Relaxed surfaces of V8B18Li7F2 (P-3m1)

Miller indices refer to the conventional cell with roughly a = 3.0 Å, c = 42.9 Å. A slab's termination, or an adsorbate's site, needn't be the most stable one. Unless it was free, the lattice is the bulk crystal's, which may come from another functional.

A (0001) slab (18 B, 2 F, 7 Li and 8 V atoms), relaxed in r2SCAN with the first 28 atoms held:
35
Lattice="2.9764 0 0 -1.4882 2.5777 0 0 0 54.5696" pbc="T T F"
Li 0 0 12.206
F 1.488 0.859 13.336
Li 0 1.718 14.478
Li 1.488 0.859 17.133
Li 0 0 19.996
B 1.488 0.859 21.563
B 0 1.718 21.564
V 0 0 23.105
B 1.488 0.859 24.588
B 0 1.718 24.588
V 0 0 26.104
B 1.488 0.859 27.608
B 0 1.718 27.608
V 0 0 29.121
B 1.488 0.859 30.627
B 0 1.718 30.627
V 0 0 32.137
B 1.488 0.859 33.643
B 0 1.718 33.643
V 0 0 35.149
B 1.488 0.859 36.659
B 0 1.718 36.659
V 0 0 38.166
B 1.488 0.859 39.678
B 0 1.718 39.678
V 0 0 41.182
B 1.488 0.859 42.698
B 0 1.718 42.698
Li 0 1.718 7.39
Li 1.488 0.859 9.935
F 0 1.718 11.076
V 0 0 44.188
B 1.488 0.859 45.724
B 0 1.718 45.724
Li 0 0 47.177

A (10-16) slab (90 B, 10 F, 35 Li and 40 V atoms), relaxed in r2SCAN:
175
Lattice="2.9764 0 0 0 45.5776 0 0 0 26.8061" pbc="T T F"
B 1.488 34.441 7.368
B 0 27.997 7.623
B 0 34.175 7.828
B 1.488 4.77 7.938
V 0 6.341 7.884
B 1.488 40.663 7.856
B 1.488 27.738 8.043
V 1.488 45.423 8.016
Li 0 12.255 8.114
Li 1.488 19.92 8.053
B 0 43.886 8.066
V 0 39.113 8.173
B 1.488 37.438 8.278
F 0 18.709 8.442
Li 0 25.931 8.424
V 1.488 32.527 8.398
B 0 4.315 8.524
B 0 30.888 8.521
Li 0 9.223 8.607
B 1.488 43.409 8.676
Li 1.488 17.376 8.885
Li 0 22.564 8.942
B 0 37.011 8.938
B 1.488 7.47 8.965
B 0 1.077 9.075
V 1.488 2.786 9.096
V 0 41.783 9.13
B 1.488 30.489 9.153
F 0 16.09 9.269
V 1.488 35.374 9.342
Li 1.488 14.799 9.465
B 1.488 40.126 9.451
V 0 28.89 9.629
B 0 33.645 9.567
B 1.488 27.104 9.716
B 0 7.271 9.8
B 1.488 0.74 9.953
V 1.488 5.531 10.115
B 0 39.798 10.239
V 0 44.621 10.245
B 0 3.841 10.303
Li 0 19.297 10.336
B 1.488 33.339 10.395
B 1.488 42.908 10.429
Li 1.488 11.564 10.493
B 0 26.805 10.549
V 1.488 38.12 10.49
V 0 31.636 10.702
B 0 36.442 10.66
F 1.488 17.975 10.751
Li 1.488 25.036 10.797
B 1.488 29.957 10.889
B 1.488 3.538 11.123
Li 1.488 8.415 11.134
Li 0 16.586 11.126
V 0 1.822 11.338
B 0 42.606 11.268
B 0 6.676 11.425
Li 1.488 21.77 11.353
F 1.488 15.244 11.512
B 1.488 36.111 11.474
B 1.488 0.116 11.577
V 1.488 40.913 11.551
B 0 29.624 11.69
V 0 34.437 11.746
B 0 39.195 11.822
Li 0 13.915 11.855
V 1.488 27.936 11.934
B 1.488 32.722 12.011
B 1.488 6.358 12.237
B 0 26.185 12.157
B 0 45.384 12.386
V 0 4.609 12.476
Li 1.488 18.494 12.635
B 1.488 38.887 12.605
V 1.488 43.673 12.632
B 1.488 2.913 12.722
B 0 32.41 12.812
V 0 37.186 12.86
B 0 41.986 12.895
Li 0 10.719 12.99
F 0 17.152 13.021
B 1.488 25.861 12.967
V 1.488 30.702 13.074
B 1.488 35.486 13.096
Li 0 24.102 13.198
B 0 28.986 13.294
Li 1.488 15.791 13.403
B 0 2.596 13.512
Li 0 7.481 13.608
V 1.488 0.881 13.732
B 1.488 41.674 13.711
B 1.488 5.721 13.839
F 0 14.431 13.785
Li 0 20.864 13.816
B 0 35.175 13.911
V 0 39.974 13.946
B 0 44.751 13.994
B 1.488 28.67 14.084
Li 1.488 13.089 14.171
V 1.488 33.488 14.174
B 1.488 38.274 14.201
V 0 26.974 14.33
B 0 31.777 14.42
B 0 5.397 14.649
B 1.488 25.225 14.569
B 1.488 44.438 14.795
V 1.488 3.646 14.872
Li 0 17.668 14.951
B 0 37.965 14.984
B 0 1.959 15.116
V 0 42.724 15.06
B 1.488 31.466 15.229
F 1.488 16.339 15.294
V 1.488 36.248 15.255
B 1.488 41.05 15.332
B 0 24.907 15.381
Li 1.488 9.813 15.453
V 0 29.761 15.468
B 0 34.555 15.539
Li 0 14.997 15.68
Li 1.488 23.168 15.672
B 1.488 28.044 15.683
B 1.488 1.625 15.918
Li 1.488 6.547 16.009
F 1.488 13.607 16.055
B 0 40.718 16.146
V 0 45.525 16.104
B 0 4.777 16.258
Li 1.488 20.019 16.313
V 1.488 39.04 16.316
B 1.488 34.253 16.377
B 1.488 43.822 16.411
Li 0 12.285 16.47
B 0 27.742 16.503
V 0 32.539 16.561
B 0 37.362 16.567
V 1.488 26.052 16.691
B 1.488 30.843 16.853
B 0 24.312 17.006
B 1.488 4.479 17.09
V 0 2.693 17.177
B 0 43.516 17.239
Li 1.488 16.783 17.341
B 1.488 37.034 17.356
F 0 15.493 17.537
V 1.488 41.787 17.464
B 1.488 1.094 17.653
V 1.488 28.796 17.71
B 0 30.506 17.731
V 0 35.378 17.676
B 1.488 24.113 17.841
Li 0 9.018 17.864
Li 1.488 14.206 17.921
B 0 40.149 17.868
B 1.488 33.752 18.13
Li 0 22.36 18.199
B 0 0.695 18.286
B 0 27.268 18.282
Li 0 5.651 18.382
F 0 12.874 18.364
V 1.488 44.634 18.408
B 1.488 39.722 18.528
V 0 38.047 18.633
Li 0 19.328 18.692
B 0 33.274 18.74
B 1.488 3.844 18.763
Li 1.488 11.663 18.753
V 1.488 31.738 18.79
V 0 25.242 18.922
B 1.488 26.813 18.868
B 1.488 36.497 18.95
B 0 42.986 18.978
B 0 3.585 19.183
B 1.488 42.72 19.438

A (0001) slab (36 B, 4 F, 14 Li and 16 V atoms), relaxed in r2SCAN with the first 60 atoms held:
70
Lattice="2.9764 0 0 0 5.1553 0 0 0 57.4333" pbc="T T F"
Li 0 1.718 11.824
Li 1.488 4.296 11.824
Li 1.488 0.859 14.478
Li 0 3.437 14.478
Li 0 0 17.342
Li 1.488 2.578 17.342
B 1.488 0.859 18.909
B 0 1.718 18.909
B 0 3.437 18.909
B 1.488 4.296 18.909
V 0 0 20.451
V 1.488 2.578 20.451
B 1.488 0.859 21.934
B 0 1.718 21.934
B 0 3.437 21.934
B 1.488 4.296 21.934
V 0 0 23.449
V 1.488 2.578 23.449
B 1.488 0.859 24.954
B 0 1.718 24.954
B 0 3.437 24.954
B 1.488 4.296 24.954
V 0 0 26.466
V 1.488 2.578 26.466
B 1.488 0.859 27.973
B 0 1.718 27.973
B 0 3.437 27.973
B 1.488 4.296 27.973
V 0 0 29.483
V 1.488 2.578 29.483
B 1.488 0.859 30.989
B 0 1.718 30.989
B 0 3.437 30.989
B 1.488 4.296 30.989
V 0 0 32.494
V 1.488 2.578 32.494
B 1.488 0.859 34.004
B 0 1.718 34.004
B 0 3.437 34.004
B 1.488 4.296 34.004
V 0 0 35.511
V 1.488 2.578 35.511
B 1.488 0.859 37.024
B 0 1.718 37.024
B 0 3.437 37.024
B 1.488 4.296 37.024
V 0 0 38.528
V 1.488 2.578 38.528
B 1.488 0.859 40.043
B 0 1.718 40.043
B 0 3.437 40.043
B 1.488 4.296 40.043
V 0 0 41.526
V 1.488 2.578 41.526
B 1.488 0.859 43.068
B 0 1.718 43.069
B 0 3.437 43.068
B 1.488 4.296 43.069
Li 0 0 44.635
Li 1.488 2.578 44.635
Li 1.488 0.818 7.725
F 0 1.638 8.481
F 1.488 4.438 8.644
Li 1.488 2.745 9.425
Li 0 5.112 9.652
F 0 3.436 10.788
F 1.488 0.853 10.865
Li 1.488 4.317 47.225
Li 0 1.735 47.939
Li 0 4.302 49.731

A (10-16) slab (90 B, 10 F, 35 Li and 40 V atoms), relaxed in r2SCAN:
175
Lattice="2.9764 0 0 0 45.5776 0 0 0 26.8061" pbc="T T F"
B 0 31.665 7.428
B 0 5.15 7.823
B 1.488 31.401 7.853
B 1.488 44.269 7.874
B 0 37.814 7.974
V 1.488 3.588 8.098
B 1.488 8.322 8.106
V 0 9.874 8.091
Li 1.488 23.509 8.124
B 0 1.923 8.159
Li 0 29.589 8.205
B 1.488 41.046 8.243
V 0 42.716 8.171
V 1.488 36.265 8.279
B 0 34.577 8.356
Li 0 15.736 8.465
F 0 22.281 8.506
Li 0 26.25 8.634
B 1.488 1.427 8.719
B 0 7.845 8.703
B 0 40.551 8.805
Li 0 12.723 8.869
Li 1.488 20.953 8.917
B 1.488 34.145 8.997
V 1.488 6.224 9.126
V 0 45.383 9.149
B 1.488 10.967 9.194
V 1.488 38.937 9.246
F 0 19.651 9.28
B 0 4.572 9.401
V 0 32.539 9.438
Li 1.488 18.376 9.489
B 1.488 30.736 9.514
B 1.488 43.704 9.463
B 0 37.256 9.565
B 0 10.753 10.027
B 1.488 4.223 10.178
B 0 43.352 10.245
V 1.488 9.007 10.314
B 0 30.421 10.345
B 1.488 36.911 10.347
V 0 2.551 10.382
Li 0 22.832 10.406
B 1.488 0.865 10.489
B 0 7.326 10.451
V 1.488 41.681 10.467
Li 1.488 28.651 10.562
V 0 35.228 10.574
B 0 40 10.583
B 1.488 33.561 10.726
Li 1.488 14.97 10.824
F 1.488 21.507 10.798
Li 1.488 25.426 11.026
Li 0 20.126 11.148
B 0 0.536 11.329
B 1.488 7.016 11.278
Li 1.488 11.869 11.38
B 1.488 39.671 11.421
V 0 5.31 11.514
F 1.488 18.773 11.506
B 0 33.198 11.526
B 0 10.133 11.642
V 1.488 44.433 11.583
B 1.488 3.593 11.743
V 1.488 31.521 11.734
V 0 37.991 11.68
Li 0 17.44 11.82
B 0 42.719 11.821
B 0 29.768 11.947
B 1.488 36.276 11.923
B 0 3.273 12.522
B 1.488 9.803 12.452
B 1.488 42.395 12.605
V 1.488 1.57 12.731
V 0 8.053 12.656
Li 1.488 21.995 12.697
B 0 35.946 12.7
B 1.488 29.435 12.755
V 0 40.704 12.822
B 1.488 6.38 12.89
V 1.488 34.248 12.925
B 0 45.463 12.945
F 0 20.648 13.045
Li 0 27.677 12.966
B 1.488 39.021 13.041
B 0 32.529 13.116
Li 0 14.087 13.309
Li 1.488 19.29 13.403
Li 0 24.493 13.497
B 0 6.052 13.69
Li 0 10.903 13.84
F 0 17.932 13.761
B 1.488 45.136 13.765
V 1.488 4.332 13.881
B 1.488 32.2 13.916
B 0 38.695 13.861
V 0 43.453 13.984
B 0 2.634 14.106
B 1.488 9.146 14.051
Li 1.488 16.585 14.109
V 1.488 37.01 14.075
V 0 30.528 14.15
B 1.488 41.763 14.201
B 0 35.307 14.284
B 1.488 28.777 14.354
B 1.488 2.304 14.883
B 0 8.812 14.859
Li 0 21.14 14.986
B 0 41.439 14.985
V 0 0.589 15.126
V 1.488 7.059 15.072
B 1.488 34.987 15.063
B 0 28.447 15.164
V 1.488 39.725 15.223
B 0 5.382 15.28
F 1.488 19.807 15.3
V 0 33.27 15.292
Li 1.488 26.711 15.426
B 1.488 44.487 15.385
B 1.488 31.565 15.528
B 0 38.044 15.477
Li 0 18.454 15.658
Li 1.488 13.154 15.78
F 1.488 17.073 16.008
Li 1.488 23.611 15.982
B 1.488 5.019 16.08
V 0 3.352 16.232
Li 1.488 9.929 16.244
B 0 44.158 16.224
B 1.488 37.715 16.317
V 1.488 42.477 16.34
Li 0 15.748 16.4
B 0 31.254 16.355
V 0 36.029 16.424
B 1.488 1.669 16.459
B 0 8.159 16.462
V 1.488 29.573 16.492
B 1.488 34.357 16.628
B 0 40.806 16.562
B 0 27.827 16.779
B 0 1.324 17.241
B 1.488 7.844 17.292
Li 1.488 20.204 17.317
B 1.488 40.454 17.344
V 0 6.041 17.368
B 0 34.009 17.405
F 0 18.929 17.526
B 1.488 27.613 17.612
V 1.488 45.221 17.56
V 1.488 32.356 17.68
V 0 38.775 17.658
B 1.488 4.435 17.809
Li 1.488 17.627 17.889
Li 0 25.857 17.937
B 0 43.606 18.001
B 0 30.735 18.103
B 1.488 37.153 18.087
Li 0 12.33 18.172
F 0 16.299 18.3
Li 0 22.844 18.341
B 0 4.003 18.45
V 1.488 2.315 18.527
Li 0 8.991 18.601
B 0 36.658 18.647
V 0 41.441 18.635
B 1.488 43.112 18.563
Li 1.488 15.071 18.682
V 0 28.706 18.715
B 1.488 30.258 18.7
V 1.488 34.992 18.709
B 0 0.766 18.832
B 1.488 39.889 18.932
B 1.488 7.179 18.953
B 0 33.43 18.983
B 0 6.915 19.378

A (01-16) slab (90 B, 10 F, 35 Li and 40 V atoms), relaxed in r2SCAN:
175
Lattice="2.9764 0 0 0 45.5776 0 0 0 26.8061" pbc="T T F"
B 1.488 5.965 7.42
V 0 34.051 7.723
B 0 12.428 7.756
F 0 23.784 7.839
B 1.488 35.621 7.796
B 1.488 45.311 7.833
B 0 6.225 7.883
V 1.488 40.548 7.935
B 0 42.085 8.003
V 0 1.28 8.168
B 1.488 12.674 8.179
B 1.488 2.954 8.293
Li 1.488 28.241 8.447
Li 0 31.159 8.435
B 0 36.069 8.389
V 1.488 7.867 8.474
Li 1.488 17.73 8.537
Li 1.488 23.118 8.508
B 0 9.505 8.614
Li 0 14.497 8.59
B 1.488 42.555 8.618
Li 0 25.296 8.738
B 1.488 32.906 8.79
B 0 3.374 8.957
V 1.488 37.591 8.978
B 0 39.302 8.978
Li 0 20.344 9.051
V 0 44.176 9.093
B 1.488 9.899 9.249
B 1.488 0.251 9.433
V 1.488 5.007 9.381
B 0 6.735 9.628
B 0 33.099 9.628
V 0 11.49 9.748
B 1.488 13.277 9.859
B 1.488 39.628 9.86
F 0 21.998 9.984
F 1.488 24.576 10.008
V 1.488 34.835 9.963
B 0 0.569 10.225
B 0 36.522 10.173
V 0 41.322 10.173
B 1.488 43.034 10.378
V 1.488 2.246 10.496
B 1.488 7.031 10.459
B 0 3.922 10.686
B 0 13.563 10.694
V 0 8.73 10.787
Li 0 28.932 10.844
Li 1.488 15.331 10.949
Li 1.488 31.926 10.942
B 1.488 10.407 10.993
Li 0 18.347 10.999
Li 0 23.724 11.012
B 1.488 36.815 10.996
Li 1.488 21.352 11.073
Li 1.488 26.144 11.076
V 0 38.529 11.232
B 0 43.326 11.219
B 0 33.671 11.258
B 1.488 4.244 11.504
B 1.488 40.232 11.491
V 1.488 45.016 11.524
B 0 1.153 11.815
V 0 5.915 11.797
B 0 10.73 11.798
B 1.488 7.628 12.083
V 1.488 12.417 12.064
B 1.488 33.979 12.073
B 0 14.169 12.308
F 1.488 22.898 12.268
F 0 25.364 12.255
V 0 35.726 12.335
B 0 40.532 12.304
B 1.488 1.452 12.602
B 1.488 37.421 12.602
V 1.488 42.241 12.57
V 0 3.151 12.877
B 0 7.93 12.887
B 0 43.926 12.854
B 1.488 4.849 13.133
B 1.488 14.48 13.122
V 1.488 9.635 13.17
B 0 11.349 13.411
Li 0 16.238 13.384
Li 1.488 19.318 13.445
Li 0 22.144 13.399
Li 1.488 24.538 13.403
Li 0 26.933 13.407
Li 1.488 29.759 13.361
Li 0 32.838 13.422
B 0 37.727 13.396
V 1.488 39.441 13.636
B 1.488 34.596 13.684
B 1.488 44.228 13.673
V 0 0.348 13.929
B 0 41.146 13.919
B 0 5.15 13.952
B 1.488 2.046 14.204
V 1.488 6.835 14.236
B 1.488 11.656 14.204
B 0 8.544 14.503
V 0 13.35 14.471
F 1.488 26.179 14.538
B 0 34.908 14.498
F 0 23.712 14.551
B 1.488 15.098 14.733
V 1.488 36.659 14.742
B 1.488 41.449 14.723
B 0 2.345 14.991
B 0 38.346 15.008
V 0 43.161 15.009
V 1.488 4.06 15.282
B 1.488 8.844 15.315
B 1.488 44.833 15.302
B 0 15.405 15.548
B 0 5.751 15.587
V 0 10.547 15.574
Li 1.488 22.933 15.73
Li 1.488 27.725 15.733
B 1.488 12.262 15.81
Li 0 25.352 15.794
Li 0 30.729 15.807
B 1.488 38.669 15.813
Li 1.488 17.151 15.864
Li 1.488 33.746 15.857
Li 0 20.144 15.962
V 0 40.346 16.019
B 0 35.513 16.112
B 0 45.154 16.12
V 1.488 1.253 16.31
B 1.488 42.046 16.347
B 1.488 6.043 16.428
B 0 2.929 16.581
V 0 7.754 16.634
B 0 12.554 16.634
V 1.488 14.241 16.843
F 1.488 24.5 16.798
F 0 27.079 16.822
B 1.488 9.448 16.946
B 1.488 35.799 16.947
V 0 37.586 17.058
B 0 15.978 17.178
B 0 42.342 17.178
B 1.488 3.247 17.373
V 1.488 44.069 17.425
B 1.488 39.178 17.557
V 0 4.901 17.714
B 0 0.125 17.849
B 0 9.775 17.828
V 1.488 11.485 17.828
Li 0 28.732 17.755
B 1.488 16.171 18.017
Li 0 23.78 18.068
B 1.488 6.521 18.188
Li 0 34.58 18.217
B 0 39.571 18.192
Li 1.488 25.959 18.298
Li 1.488 31.347 18.269
V 1.488 41.209 18.333
B 0 13.007 18.418
Li 0 17.918 18.371
Li 1.488 20.835 18.359
B 1.488 0.545 18.513
V 0 2.219 18.639
B 1.488 36.402 18.628
B 0 6.992 18.803
V 1.488 8.528 18.871
B 0 42.851 18.923
B 1.488 3.766 18.973
B 1.488 13.455 19.01
F 0 25.292 18.967
V 0 15.026 19.083
B 0 36.648 19.05
B 1.488 43.111 19.386

A (01-16) slab (90 B, 10 F, 35 Li and 40 V atoms), relaxed in r2SCAN:
175
Lattice="2.9764 0 0 0 45.5776 0 0 0 26.8061" pbc="T T F"
B 0 35.314 7.604
B 0 8.855 7.703
F 0 20.276 7.84
V 0 30.579 7.75
B 1.488 32.131 7.805
B 1.488 41.781 7.821
V 1.488 36.87 7.92
B 0 38.535 8.024
B 0 2.663 8.087
B 1.488 9.1 8.133
V 0 43.326 8.159
B 1.488 44.995 8.274
V 1.488 4.205 8.432
B 0 32.592 8.415
Li 0 10.925 8.538
Li 1.488 14.203 8.514
Li 1.488 19.605 8.503
Li 1.488 24.753 8.478
Li 0 27.692 8.474
B 0 5.893 8.552
B 1.488 39.017 8.597
Li 0 21.788 8.738
B 1.488 29.45 8.822
B 0 45.475 8.848
V 1.488 34.206 8.878
Li 0 16.823 9.061
V 0 40.63 9.065
B 1.488 6.311 9.201
B 0 35.851 9.197
V 1.488 1.505 9.328
B 1.488 42.303 9.424
B 0 3.18 9.691
V 0 7.906 9.685
B 0 29.644 9.661
B 1.488 9.71 9.81
F 0 18.486 9.986
F 1.488 21.07 10.008
V 1.488 31.389 9.991
B 1.488 36.18 9.982
B 0 33.067 10.174
V 0 37.849 10.228
B 0 42.635 10.214
B 1.488 39.534 10.379
B 1.488 3.505 10.482
V 1.488 44.303 10.479
B 0 0.406 10.637
B 0 10.002 10.648
V 0 5.185 10.752
B 1.488 6.85 10.946
Li 1.488 11.772 10.901
Li 0 25.46 10.876
Li 0 14.807 10.977
Li 0 20.218 11.011
Li 1.488 28.472 10.983
B 1.488 33.356 11.008
Li 1.488 17.845 11.073
Li 1.488 22.642 11.074
B 0 39.842 11.226
B 0 30.224 11.29
V 0 35.058 11.289
B 1.488 0.714 11.484
V 1.488 41.518 11.524
B 1.488 36.77 11.562
V 0 2.388 11.786
B 0 7.191 11.755
B 0 43.228 11.806
V 1.488 8.866 12.006
B 1.488 4.1 12.073
B 1.488 30.533 12.108
B 0 10.618 12.266
F 1.488 19.395 12.27
F 0 21.866 12.254
B 0 37.07 12.349
V 0 32.281 12.359
B 1.488 33.95 12.637
V 1.488 38.77 12.601
B 1.488 43.533 12.597
B 0 4.41 12.858
B 0 40.452 12.858
V 0 45.22 12.857
B 1.488 1.322 13.119
V 1.488 6.104 13.126
B 1.488 10.929 13.083
Li 0 12.689 13.347
B 0 7.821 13.362
Li 1.488 15.79 13.413
Li 0 18.642 13.4
Li 1.488 21.039 13.403
Li 0 23.436 13.406
Li 1.488 26.289 13.393
B 0 34.258 13.444
Li 0 29.39 13.459
B 1.488 31.15 13.723
V 1.488 35.975 13.68
B 1.488 40.757 13.687
B 0 1.627 13.948
B 0 37.669 13.948
V 0 42.437 13.949
V 1.488 3.309 14.205
B 1.488 8.129 14.17
B 1.488 44.124 14.209
V 0 9.798 14.447
B 0 5.009 14.457
F 1.488 22.684 14.536
B 0 31.461 14.541
F 0 20.213 14.552
B 1.488 11.546 14.698
B 1.488 37.979 14.733
V 1.488 33.213 14.8
V 0 39.691 15.02
B 0 44.428 15
B 0 34.887 15.051
B 1.488 5.309 15.244
V 1.488 0.56 15.282
B 1.488 41.365 15.322
V 0 7.021 15.517
B 0 11.855 15.516
B 0 2.237 15.58
Li 1.488 19.437 15.732
Li 1.488 24.234 15.733
B 1.488 8.723 15.798
Li 1.488 13.607 15.824
Li 0 21.861 15.796
Li 0 27.272 15.829
Li 0 16.619 15.93
Li 1.488 30.307 15.905
B 1.488 35.229 15.86
V 0 36.894 16.054
B 0 32.077 16.158
B 0 41.673 16.169
B 1.488 38.574 16.324
V 1.488 43.354 16.327
B 1.488 2.545 16.428
V 0 4.23 16.578
B 0 9.012 16.632
B 0 45.021 16.592
B 1.488 5.898 16.824
V 1.488 10.689 16.815
F 1.488 21.009 16.798
F 0 23.593 16.82
B 1.488 32.369 16.996
B 0 12.434 17.145
V 0 34.173 17.121
B 0 38.899 17.115
B 1.488 45.354 17.382
V 1.488 40.574 17.478
B 0 6.227 17.609
B 1.488 35.768 17.605
V 0 1.448 17.741
Li 0 25.256 17.745
V 1.488 7.873 17.928
B 1.488 12.629 17.984
B 0 42.181 17.958
Li 0 20.291 18.068
B 1.488 3.062 18.209
Li 0 14.387 18.332
Li 1.488 17.326 18.328
Li 1.488 22.474 18.303
Li 1.488 27.876 18.292
Li 0 31.154 18.268
B 0 36.186 18.254
B 0 9.487 18.391
V 1.488 37.874 18.374
B 1.488 42.661 18.532
V 0 44.331 18.647
B 1.488 32.978 18.673
B 0 39.415 18.719
B 0 3.544 18.782
V 1.488 5.209 18.886
B 1.488 0.298 18.985
B 1.488 9.948 19.001
F 0 21.803 18.966
V 0 11.499 19.056
B 0 33.224 19.103
B 0 6.765 19.202

A (10-15) slab (90 B, 10 F, 35 Li and 40 V atoms), relaxed in r2SCAN with the first 64 atoms held:
175
Lattice="2.9764 0 0 1.4882 44.7686 0 0 0 26.8349" pbc="T T F"
B 2.976 9.589 11.169
Li 2.976 21.715 11.225
V 2.976 33.838 11.281
V 1.488 43.242 11.416
V 1.488 7.865 11.548
Li 1.488 14.08 11.622
B 2.976 28.995 11.619
F 1.488 20.374 11.719
B 1.488 32.139 11.667
B 1.488 38.417 11.76
B 2.976 41.553 11.806
B 1.488 3.059 11.897
B 2.976 6.198 11.944
Li 1.488 27.247 11.991
V 2.976 36.727 12.149
Li 2.976 19.045 12.217
V 2.976 1.363 12.285
Li 1.488 10.843 12.443
B 2.976 31.892 12.49
B 1.488 35.031 12.537
B 1.488 41.306 12.628
F 1.488 17.716 12.715
B 2.976 44.441 12.674
B 1.488 5.951 12.767
B 2.976 9.095 12.815
Li 1.488 24.01 12.812
V 1.488 30.225 12.886
V 2.976 39.616 13.018
V 2.976 4.252 13.153
Li 2.976 16.375 13.209
B 2.976 28.501 13.265
B 2.976 34.784 13.36
B 1.488 37.923 13.406
B 1.488 2.564 13.543
B 1.488 44.194 13.497
B 1.488 8.847 13.637
Li 1.488 20.973 13.694
V 1.488 33.096 13.749
V 2.976 42.5 13.885
V 2.976 7.123 14.016
Li 2.976 13.338 14.09
B 1.488 28.253 14.088
B 2.976 31.397 14.136
F 2.976 19.632 14.188
B 2.976 37.675 14.229
B 1.488 40.811 14.274
B 2.976 2.317 14.366
B 1.488 5.456 14.412
Li 2.976 26.505 14.46
V 1.488 35.985 14.618
Li 1.488 18.303 14.686
V 1.488 0.621 14.753
Li 2.976 10.101 14.911
B 1.488 31.15 14.959
B 2.976 34.289 15.005
B 2.976 40.564 15.097
B 1.488 43.699 15.142
B 2.976 5.208 15.235
F 2.976 16.974 15.183
B 1.488 8.353 15.283
Li 2.976 23.268 15.281
V 2.976 29.482 15.355
V 1.488 38.874 15.486
V 1.488 3.51 15.622
V 2.976 2.736 7.538
Li 1.488 12.07 7.474
Li 2.976 20.287 7.616
B 2.976 33.334 7.641
B 1.488 1.205 7.716
Li 1.488 25.116 7.777
B 1.488 36.466 7.753
B 1.488 42.689 7.753
B 1.488 7.317 7.902
B 2.976 10.48 8.014
F 1.488 19.11 8.03
V 1.488 31.794 8.055
B 2.976 36.242 8.232
V 2.976 41.159 8.204
V 2.976 5.832 8.327
B 2.976 0.77 8.359
Li 2.976 17.806 8.419
B 2.976 30.216 8.366
B 1.488 4.056 8.478
B 1.488 10.141 8.499
B 1.488 39.496 8.456
V 1.488 34.535 8.79
Li 1.488 22.502 8.941
V 2.976 43.926 8.927
Li 2.976 14.764 9.038
V 2.976 8.553 9.095
B 1.488 29.796 9.068
B 2.976 39.118 9.15
B 2.976 32.888 9.258
B 2.976 3.807 9.382
F 2.976 21.056 9.391
Li 2.976 28.066 9.431
B 1.488 42.291 9.385
B 1.488 6.917 9.526
V 1.488 37.505 9.698
V 1.488 2.12 9.819
Li 1.488 19.726 9.902
Li 2.976 11.572 9.995
B 2.976 35.794 10.001
B 2.976 0.401 10.142
B 1.488 32.633 10.056
B 2.976 42.024 10.192
B 2.976 6.66 10.328
B 1.488 9.788 10.315
F 2.976 18.405 10.349
Li 2.976 24.833 10.364
V 2.976 30.968 10.468
V 1.488 40.355 10.592
V 1.488 4.967 10.688
B 1.488 29.241 10.748
Li 1.488 17.062 10.818
B 1.488 35.533 10.858
B 2.976 38.682 10.911
B 1.488 0.163 10.997
B 2.976 3.295 11.059
Li 1.488 15.755 15.681
B 1.488 27.771 15.762
B 1.488 34.054 15.844
B 2.976 37.185 15.905
B 2.976 1.815 16.045
B 2.976 43.435 15.992
B 2.976 8.105 16.151
Li 2.976 20.149 16.169
V 2.976 32.382 16.214
V 1.488 41.762 16.311
V 1.488 6.381 16.435
F 1.488 18.985 16.467
Li 1.488 12.61 16.563
B 2.976 27.567 16.605
B 1.488 30.69 16.577
B 2.976 40.093 16.711
B 2.976 4.715 16.846
B 1.488 36.948 16.761
B 1.488 1.554 16.902
Li 1.488 25.8 16.931
V 2.976 35.229 17.083
Li 2.976 17.696 17.237
V 1.488 44.612 17.205
B 2.976 30.435 17.38
Li 1.488 9.281 17.452
F 1.488 16.23 17.498
B 1.488 33.543 17.519
B 1.488 39.826 17.518
B 1.488 4.461 17.644
B 2.976 7.553 17.834
V 1.488 28.799 17.819
B 2.976 42.999 17.753
Li 1.488 22.744 17.853
V 2.976 38.192 17.976
V 2.976 2.814 18.113
Li 2.976 15.159 18.071
B 2.976 27.215 18.424
B 2.976 33.296 18.424
B 1.488 42.621 18.447
B 1.488 7.134 18.536
B 1.488 36.579 18.543
V 1.488 31.522 18.577
B 1.488 1.106 18.671
V 2.976 40.958 18.698
V 2.976 5.555 18.847
F 2.976 18.606 18.807
Li 1.488 19.496 18.842
B 1.488 26.882 18.917
Li 2.976 12.087 19.013
B 2.976 30.042 19.007
B 2.976 0.882 19.15
B 1.488 39.428 19.15
B 2.976 36.144 19.186
B 1.488 4.015 19.262
V 1.488 34.614 19.365
Li 2.976 25.31 19.497
